Relaxed point defects in Sn2O3 (R-3)

Each is one defect in a periodic cell, named by the atoms that it adds and removes. Nearby atoms may have rearranged, and its site needn't be the most stable one. Unless it was free, the lattice is the bulk crystal's, which may come from another functional.

O in place of one Sn atom (O37Sn23, charge -1, atomic moments summing to 0.8 μB), loosely relaxed in r2SCAN+rVV10:
60
Lattice="5.3141 -9.2043 0 -2.657 -7.6702 6.867 -7.9711 -1.534 -6.867" pbc="T T T"
O -6.165 -4.668 -5.576
O -2.946 -8.984 -5.172
O -4.338 -8.723 -4.857
Sn -5.211 -6.361 -4.639
Sn -2.712 -13.908 -2.332
Sn -5.426 -9.273 -2.277
Sn 0.107 -9.198 -2.315
Sn -2.537 -4.468 -2.294
O -1.716 -12.254 -1.322
O -4.417 -10.863 -1.29
O -1.814 -9.247 -1.316
O -4.378 -7.668 -1.343
O -7.04 -6.316 -1.251
O -1.715 -6.229 -1.304
O -4.472 -4.599 -1.334
O -4.551 -13.873 -1.166
O 1.031 -10.777 -1.156
O -7.162 -9.299 -1.114
O 0.983 -7.608 -1.112
O -1.681 -2.98 -1.06
O -7.104 -12.244 -1.008
O -9.67 -7.676 -0.969
O 0.804 -4.548 -1.031
O 3.586 -9.159 -0.709
Sn 0.021 -12.284 -0.194
Sn -2.646 -10.778 -0.218
Sn -2.658 -7.72 -0.208
Sn -5.277 -6.147 -0.224
Sn -5.294 -12.306 -0.051
Sn -0.071 -6.152 -0.085
Sn -5.197 -15.364 0.128
Sn -7.876 -7.735 0.077
Sn -7.947 -10.765 0.232
Sn 2.681 -10.795 0.192
Sn 2.546 -7.696 0.242
Sn -0.013 -3.088 0.254
O -0.766 -13.828 0.913
O -3.446 -9.251 0.922
O -3.55 -6.22 0.884
O -3.352 -15.288 1.034
O -3.502 -12.233 0.954
O -0.955 -10.855 0.95
O -0.978 -7.695 0.97
O -6.044 -7.586 1.011
O 1.623 -12.321 1.075
O -6.079 -10.84 1.12
O -0.919 -4.741 1.11
O -6.03 -13.787 1.19
O 1.673 -9.286 1.205
O 1.515 -6.183 1.192
O 4.201 -11.129 1.435
O -8.356 -9.183 1.359
Sn -2.494 -13.728 2.122
Sn -5.211 -9.183 2.141
Sn -0.208 -9.286 2.166
Sn -2.748 -4.698 2.158
Sn 0.011 -12.35 4.824
Sn -2.671 -7.734 4.906
O 0.939 -13.937 6.06
O -1.747 -9.251 6.05

O in place of one Sn atom (O37Sn23, charge -3, atomic moments summing to 0.8 μB), loosely relaxed in r2SCAN+rVV10:
60
Lattice="5.3141 -9.2043 0 -2.657 -7.6702 6.867 -7.9711 -1.534 -6.867" pbc="T T T"
O -6.139 -4.584 -5.959
O -3.485 -9.234 -5.784
O -3.606 -6.324 -5.4
Sn -2.497 -10.824 -4.75
Sn -5.449 -6.179 -4.629
Sn -5.345 -9.159 -2.463
Sn 0.136 -9.183 -2.277
Sn -2.821 -4.541 -2.232
Sn -2.701 -13.724 -2.075
O -4.425 -10.743 -1.636
O -1.731 -9.072 -1.6
O -7.156 -9.202 -1.291
O 3.426 -9.242 -1.167
O -4.428 -7.619 -1.233
O 1.015 -7.606 -1.174
O -1.795 -6.162 -1.245
O 0.739 -4.624 -1.246
O -1.758 -2.994 -1.174
O -4.43 -16.696 -1.094
O -7.069 -6.195 -1.098
O -4.68 -4.489 -1.078
O 0.803 -10.787 -1.021
O -4.381 -13.575 -0.8
O -2.057 -12.225 -0.742
Sn -7.729 -10.935 -0.3
Sn -2.632 -7.889 -0.283
Sn -7.996 -7.735 -0.084
Sn -0.048 -6.164 -0.123
Sn 0.045 -3.046 -0.117
Sn 2.611 -10.788 0.001
Sn 2.73 -7.676 0.015
Sn -5.294 -6.157 -0.034
Sn -4.024 -11.63 0.081
Sn -5.315 -15.13 0.163
Sn -0.233 -12.166 0.195
O -5.955 -10.86 0.793
O -3.367 -9.599 0.756
O -0.965 -7.687 0.912
O -3.508 -6.338 0.949
O -8.555 -9.39 1.015
O -6.253 -7.666 1.04
O -0.787 -4.607 1.024
O 1.747 -12.314 1.067
O 1.918 -9.219 1.127
O 1.658 -6.249 1.053
O -0.898 -1.632 1.055
O -3.558 -15.531 1.186
O -0.777 -13.914 1.221
O -0.676 -10.82 1.573
O -3.539 -12.465 1.813
O -3.825 -9.281 2.121
Sn -2.645 -4.734 2.079
Sn -5.91 -9.367 2.263
Sn 0.056 -9.089 2.266
Sn -2.54 -14.103 2.395
Sn -0.068 -12.446 4.497
Sn -2.662 -7.584 4.643
O 0.74 -10.758 5.219
O -1.729 -9.198 5.68
O 0.985 -13.839 5.814

O in place of one Sn atom (O37Sn23, charge -5, atomic moments summing to 0.8 μB), relaxed in r2SCAN+rVV10:
60
Lattice="5.3141 -9.2043 0 -2.657 -7.6702 6.867 -7.9711 -1.534 -6.867" pbc="T T T"
O -6.131 -4.606 -5.957
O -3.47 -9.236 -5.69
O -3.584 -6.379 -5.289
Sn -2.483 -10.864 -4.725
Sn -5.456 -6.181 -4.605
Sn -5.41 -9.098 -2.527
Sn 0.188 -9.218 -2.347
Sn -2.776 -4.585 -2.244
Sn -2.77 -13.819 -2.125
O -4.436 -10.748 -1.899
O -1.671 -9.089 -1.595
O -7.173 -9.18 -1.284
O -4.409 -7.581 -1.319
O -1.798 -6.218 -1.216
O 0.739 -4.688 -1.213
O 1.042 -7.645 -1.125
O -7.054 -6.201 -1.121
O -4.652 -4.497 -1.133
O -1.772 -3.066 -1.108
O -4.387 -16.498 -1.034
O 0.851 -10.823 -1.039
O 3.477 -9.246 -1.034
O -2.038 -12.238 -0.91
O -4.412 -13.541 -0.835
Sn -7.765 -10.928 -0.329
Sn -2.668 -7.992 -0.281
Sn -3.997 -11.547 -0.125
Sn -0.064 -6.236 -0.104
Sn -5.282 -6.147 -0.08
Sn 0.039 -3.108 -0.091
Sn 2.617 -10.813 0.03
Sn -7.996 -7.71 -0.04
Sn -0.245 -12.176 0.11
Sn 2.75 -7.692 0.094
Sn -5.272 -15.105 0.22
O -5.941 -10.984 0.613
O -3.663 -9.552 0.617
O -8.651 -9.39 0.936
O -1.004 -7.744 0.937
O -3.516 -6.354 0.918
O -6.187 -7.671 1.003
O 1.711 -12.327 1.084
O 1.635 -6.278 1.113
O -0.785 -4.67 1.056
O -0.901 -1.697 1.1
O -0.779 -13.888 1.154
O 1.906 -9.254 1.183
O -3.497 -15.469 1.259
O -0.763 -10.813 1.443
O -3.516 -12.336 1.637
Sn -5.294 -9.364 1.97
Sn -2.677 -4.774 2.088
Sn 0.003 -9.159 2.272
Sn -2.547 -13.921 2.408
O -3.987 -8.571 3.236
Sn -0.054 -12.507 4.535
Sn -2.734 -7.684 4.555
O 0.687 -10.762 5.185
O -1.773 -9.311 5.64
O 0.966 -13.809 5.931

One interstitial Sn atom (O84Sn57, charge +2), loosely relaxed in r2SCAN+rVV10:
141
Lattice="10.6282 9.2043 0 -2.657 13.8064 0 2.657 7.6702 13.7339" pbc="T T T"
Sn -0.037 3.049 0.014
Sn 0.016 6.14 0.002
Sn 7.949 10.739 0.008
Sn 2.645 10.774 0.028
Sn 5.296 12.33 0.026
Sn -0.023 15.336 0.015
Sn 5.305 15.377 0.008
Sn 8.008 16.874 0.024
Sn 7.989 19.949 0.023
Sn 5.31 6.149 0.329
O 1.803 6.164 1.037
O 7.077 9.178 1.043
O 4.389 16.913 1.041
O 1.704 3.005 1.12
O -0.882 7.618 1.125
O 1.845 9.209 1.107
O -0.908 10.812 1.13
O 4.389 10.843 1.136
O 9.68 10.777 1.126
O 1.719 12.242 1.13
O 7.032 12.213 1.133
O -0.829 13.803 1.124
O 9.827 13.812 1.125
O 4.472 13.86 1.128
O 1.729 15.426 1.103
O 7.04 15.431 1.134
O 7.177 18.405 1.13
O 7.036 21.424 1.108
O 4.47 4.548 1.196
O 4.342 7.674 1.199
O 4.455 20.031 1.205
Sn 0.018 9.223 2.246
Sn 2.628 13.837 2.246
Sn 7.972 13.818 2.232
Sn 7.966 22.998 2.244
Sn 2.568 4.573 2.269
Sn 5.321 9.303 2.28
Sn 5.382 18.367 2.279
Sn 2.666 10.743 4.648
Sn 7.982 10.719 4.64
Sn 0.016 15.338 4.646
Sn 5.307 15.351 4.639
Sn 10.66 15.354 4.637
Sn 7.986 19.949 4.645
Sn 2.669 19.944 4.663
O 0.935 4.546 5.736
O 3.591 9.147 5.744
O 0.83 10.744 5.746
O 6.148 10.738 5.744
O 3.592 12.335 5.744
O 8.912 12.321 5.718
O 0.93 13.744 5.744
O 6.236 13.746 5.718
O 8.807 15.352 5.716
O 0.934 16.933 5.745
O 6.245 16.931 5.741
O 3.589 18.343 5.749
O 8.908 18.348 5.737
O 6.145 19.942 5.745
O 8.911 21.533 5.744
O 6.246 22.942 5.748
O 8.8 24.542 5.739
O 3.484 6.142 5.752
O 0.942 7.732 5.751
O 6.253 7.73 5.752
O 3.482 15.346 5.753
Sn 10.643 12.27 6.845
Sn 7.986 13.807 6.804
Sn 7.986 16.875 6.846
Sn 2.676 7.678 6.869
Sn 5.327 9.208 6.861
Sn 0.014 12.272 6.867
Sn 5.329 12.274 6.852
Sn 2.665 13.806 6.86
Sn 2.662 16.876 6.869
Sn 0.012 18.408 6.859
Sn 5.329 18.407 6.859
Sn 10.643 18.413 6.857
Sn 5.333 21.469 6.869
Sn 7.988 23.005 6.856
O 1.849 6.137 7.984
O 4.411 7.738 7.988
O 1.747 9.15 7.984
O 4.524 10.743 7.984
O 1.753 12.334 7.985
O 7.072 12.347 7.959
O 4.406 13.748 7.978
O 9.711 13.745 7.952
O 1.853 15.336 7.987
O 7.179 15.329 7.955
O 4.409 16.931 7.988
O 9.722 16.937 7.977
O 1.743 18.35 7.983
O 7.063 18.336 7.979
O 4.516 19.935 7.984
O 9.825 19.939 7.982
O 7.071 21.537 7.987
O 4.411 22.954 7.984
O 9.719 22.953 7.98
O 7.172 24.542 7.974
O 9.712 26.147 7.981
Sn 7.991 10.741 9.035
Sn 5.333 15.337 9.036
Sn 10.635 15.34 9.035
Sn 2.675 10.739 9.07
Sn 0.009 15.342 9.069
Sn 2.672 19.941 9.081
Sn 7.985 19.936 9.067
Sn 7.973 13.827 10.966
Sn 2.64 7.673 11.504
Sn 5.186 12.175 11.497
Sn 2.657 16.889 11.507
Sn 7.929 17.064 11.504
Sn 5.305 21.496 11.506
Sn 10.619 21.492 11.515
Sn 8.13 26.039 11.505
O 3.563 9.269 12.618
O 6.19 10.691 12.614
O 3.435 12.25 12.606
O 6.382 13.877 12.595
O 8.808 15.168 12.598
O 3.612 15.258 12.584
O 0.815 16.883 12.625
O 6.147 16.925 12.624
O 11.386 16.871 12.59
O 3.582 18.477 12.622
O 8.871 18.531 12.618
O 0.907 19.887 12.616
O 6.228 19.902 12.626
O 11.521 19.88 12.627
O 3.465 21.496 12.617
O 8.777 21.515 12.634
O 6.241 23.134 12.589
O 11.565 23.073 12.63
O 8.934 24.486 12.613
O 6.057 26.225 12.597
O 8.904 27.65 12.625
Sn 10.632 15.329 13.712
Sn 5.324 15.374 13.707
Sn 2.651 19.953 13.725
Sn 5.284 24.562 13.705
